Relaxed structures from a DFT study of one W atom on free-standing graphene with a Stone-Wales defect

They can include metastable forms and reference structures, such as a clean host or a free molecule. Learned potentials proposed many of the starting structures, and made any amorphous part.

A slab (C72W), relaxed in r2SCAN+rVV10:
73
Lattice="14.7285 0 0 -7.3642 12.7552 0 0 0 14" pbc="T T F"
C 7.099 12.312 6.041
C 6.637 10.106 6.106
C 5.419 10.809 6.106
C 7.756 10.968 6.16
C 5.606 12.21 6.159
C 11.765 0.314 6.329
C 6.702 8.731 6.264
C 4.196 10.178 6.264
C -5.625 10.354 6.33
C 5.479 8.074 6.411
C 7.963 8.112 6.358
C 4.238 8.791 6.41
C 9.156 8.908 6.371
C 3.03 10.96 6.358
C 3.122 12.391 6.371
C 9.25 0.351 6.525
C 7.995 6.709 6.515
C -4.335 8.194 6.525
C 1.798 10.287 6.515
C 11.794 1.719 6.566
C 9.278 1.762 6.601
C 10.536 2.443 6.616
C 6.77 6.008 6.636
C 9.235 6.009 6.586
C 5.522 6.698 6.629
C 10.435 6.752 6.597
C 3.025 8.14 6.629
C -3.128 8.924 6.601
C 1.804 8.875 6.636
C -3.166 10.355 6.616
C 0.572 11.011 6.586
C -4.422 11.082 6.567
C 0.615 12.422 6.597
C 6.744 0.378 6.72
C 8.036 2.477 6.707
C 8.028 3.889 6.71
C 10.503 3.874 6.677
C 9.263 4.589 6.653
C -3.059 6.037 6.721
C -1.887 8.206 6.707
C -0.661 8.906 6.71
C -0.671 10.325 6.653
C -1.91 11.041 6.677
C 6.79 1.792 6.79
C 13.041 2.432 6.827
C 6.794 4.602 6.77
C 11.715 4.6 6.753
C 4.303 6.04 6.85
C -1.858 6.785 6.79
C 3.065 6.755 6.85
C 0.574 8.193 6.77
C -4.429 12.518 6.827
C -1.888 12.454 6.753
C 4.232 0.418 6.896
C 0.281 0.503 6.931
C -1.768 3.883 6.896
C 5.568 3.92 6.938
C 0.596 6.79 6.938
C 5.572 2.507 6.951
C 4.341 4.653 7.031
C -0.629 6.088 6.951
C 1.845 6.094 7.031
C 1.77 0.594 7.053
C -0.384 1.838 7.053
C 4.33 1.827 7.061
C -0.597 4.671 7.062
C 3.124 3.996 7.226
C 1.884 4.712 7.226
C 1.939 1.948 7.3
C 3.158 2.591 7.258
C 0.704 2.661 7.3
C 0.65 4.039 7.258
W 6.703 11.627 7.959

A slab (C72W, net moment 4 μB), relaxed in r2SCAN+rVV10:
73
Lattice="14.7285 0 0 -7.3642 12.7552 0 0 0 14" pbc="T T F"
C 6.737 1.775 5.881
C 5.533 2.499 5.893
C 7.956 2.49 5.923
C 5.525 3.923 5.868
C 4.302 4.648 5.941
C 6.749 4.631 5.915
C 4.283 6.053 5.935
C 0.554 12.386 5.946
C 9.137 0.343 5.97
C 6.708 0.351 5.951
C 9.159 1.77 6.014
C 7.97 3.912 5.982
C 6.742 6.048 6.001
C 3.036 6.732 6.019
C 5.509 6.755 5.952
C 3.021 8.143 5.987
C 5.493 8.16 6.026
C 1.784 8.838 6.042
C 4.251 8.852 5.979
C 1.774 10.253 5.979
C 4.241 10.261 6.016
C 0.548 10.966 6.016
C 3.003 10.963 5.964
C 2.974 12.376 6.024
C 4.335 1.795 6.101
C -1.873 12.401 6.136
C 11.554 0.317 6.197
C 10.362 2.478 6.219
C 3.103 3.961 6.176
C 9.19 4.615 6.168
C 1.817 6.022 6.223
C 7.96 6.751 6.199
C 0.564 8.129 6.207
C -0.677 10.263 6.177
C 4.301 0.378 6.286
C 3.184 2.571 6.305
C 10.407 3.891 6.298
C 9.184 6.032 6.273
C 0.582 6.714 6.338
C -0.662 8.845 6.283
C 6.706 8.854 6.27
C -1.897 10.984 6.283
C 5.456 10.957 6.28
C 11.567 1.759 6.374
C 1.855 4.621 6.402
C 10.404 6.733 6.43
C -1.882 8.138 6.431
C 7.944 8.16 6.372
C 5.379 12.349 6.384
C 11.648 4.576 6.484
C -3.094 6.005 6.486
C -0.63 5.987 6.532
C -1.866 6.711 6.497
C -4.339 8.161 6.522
C -3.111 8.864 6.511
C 6.665 10.229 6.543
C -3.128 10.294 6.519
C 9.153 8.885 6.584
C -1.854 3.841 6.702
C -4.246 12.466 6.741
C 12.757 2.417 6.777
C -0.603 4.567 6.76
C -4.345 11.02 6.766
C 2.134 1.952 6.914
C 0.686 3.919 6.862
C -5.604 10.304 6.858
C 7.8 10.893 7.093
C 2.125 0.587 7.17
C 0.948 2.607 7.361
C 7.471 12.059 7.845
C 0.944 0.386 7.925
W 13.208 0.786 7.891
C 0.254 1.654 8.132

A slab (C72W), relaxed in r2SCAN+rVV10:
73
Lattice="14.7285 0 0 -7.3642 12.7552 0 0 0 14" pbc="T T F"
W 0.662 1.16 6.049
C 6.648 10.102 6.711
C 5.412 10.815 6.711
C 5.467 8.053 6.842
C 6.7 8.725 6.78
C 4.228 8.768 6.842
C 4.194 10.172 6.78
C 7.738 10.928 6.937
C 5.582 12.172 6.937
C 7.949 8.093 6.972
C 3.022 10.938 6.972
C 7.075 12.268 7.044
C 6.756 5.976 7.134
C 5.508 6.674 7.056
C 7.982 6.678 7.097
C 3.014 8.113 7.056
C 1.786 8.846 7.134
C 9.122 8.883 7.118
C 1.781 10.258 7.097
C 3.12 12.348 7.119
C 11.782 0.248 7.171
C 9.211 5.981 7.246
C -5.688 10.335 7.171
C 0.563 10.974 7.246
C 9.24 0.312 7.267
C 9.263 1.725 7.345
C 8.013 3.86 7.339
C 6.779 4.574 7.302
C 9.24 4.56 7.33
C 4.289 6.014 7.254
C 3.052 6.729 7.254
C 10.412 6.728 7.306
C -4.362 8.166 7.266
C 0.56 8.165 7.302
C -3.15 8.891 7.345
C -0.676 8.877 7.339
C -0.683 10.289 7.33
C 0.609 12.388 7.306
C 6.737 0.345 7.434
C 11.776 1.684 7.437
C 8.024 2.441 7.386
C 10.519 2.411 7.399
C 10.481 3.841 7.421
C 5.549 3.892 7.446
C -3.082 6.014 7.433
C 0.584 6.759 7.445
C -1.91 8.176 7.385
C -3.184 10.323 7.398
C -4.441 11.047 7.437
C -1.926 11.005 7.422
C 6.78 1.756 7.457
C 5.555 2.479 7.547
C 4.329 4.629 7.471
C 11.689 4.571 7.499
C -0.643 6.057 7.546
C 1.832 6.071 7.47
C -1.882 6.756 7.456
C -1.898 12.416 7.5
C 4.229 0.374 7.656
C 4.322 1.804 7.694
C 12.977 2.41 7.681
C -1.803 3.857 7.656
C 3.115 3.976 7.681
C -0.611 4.652 7.693
C 1.874 4.693 7.681
C -4.414 12.451 7.681
C 1.744 0.553 7.85
C -0.405 1.794 7.85
C 3.156 2.585 7.801
C 0.649 4.033 7.8
C 1.931 1.952 7.933
C 0.713 2.655 7.933
C 0.25 0.448 7.951

A slab (C72), relaxed in r2SCAN+rVV10:
72
Lattice="14.7285 0 0 -7.3642 12.7552 0 0 0 14" pbc="T T F"
C 7.599 12.017 5.868
C -6.54 12.316 6.998
C 1.903 0.354 7.525
C 8.033 10.926 7.476
C -5.481 10.24 7.648
C 6.785 10.355 7.734
C -4.26 10.967 7.671
C -4.264 12.396 7.689
C 1.795 1.717 7.77
C -3.051 10.272 7.835
C 4.299 0.357 7.882
C 4.261 1.774 7.929
C 0.482 2.328 7.886
C 3.02 2.462 7.904
C -4.288 8.15 7.941
C 5.522 8.205 7.949
C 7.965 8.185 7.903
C -3.059 8.853 7.916
C 6.749 8.919 7.879
C 9.218 8.854 7.858
C -1.828 10.99 7.924
C 5.598 11.189 7.88
C 6.739 0.371 8.029
C -0.801 1.632 7.966
C 6.713 1.792 8.048
C 5.484 2.497 8.007
C 0.54 3.808 7.956
C 3.026 3.883 7.963
C 5.484 3.914 8.021
C -0.647 4.575 8.015
C 1.784 4.563 7.959
C 4.253 4.616 7.996
C 6.712 4.635 8.045
C -3.084 6.03 8.048
C -0.625 6.01 8.016
C 1.815 6.004 7.98
C 4.27 6.046 7.992
C 6.722 6.06 8.012
C 9.177 6.055 8.038
C -1.847 6.728 8.021
C 0.599 6.727 7.994
C 10.422 6.74 8.021
C 3.051 6.751 7.981
C 5.5 6.776 7.987
C 7.951 6.767 7.991
C -1.836 8.146 7.979
C 0.617 8.156 7.996
C 3.081 8.195 7.979
C -0.606 8.862 7.984
C 1.846 8.887 7.997
C 4.313 8.942 7.953
C -0.603 10.285 7.984
C 1.854 10.304 8.024
C 4.347 10.397 7.958
C 0.62 11.003 8.028
C 3.087 11.041 8.027
C -1.84 12.406 7.951
C 5.556 12.644 7.982
C 9.185 0.39 8.095
C 11.639 0.431 8.085
C 9.15 1.803 8.118
C 11.564 1.835 8.117
C 7.93 2.509 8.093
C 10.367 2.526 8.132
C 12.817 2.473 8.064
C -1.88 3.892 8.061
C 7.933 3.93 8.082
C 10.385 3.94 8.112
C 9.163 4.644 8.088
C 11.626 4.616 8.084
C 0.603 12.423 8.056
C 3.059 12.449 8.078
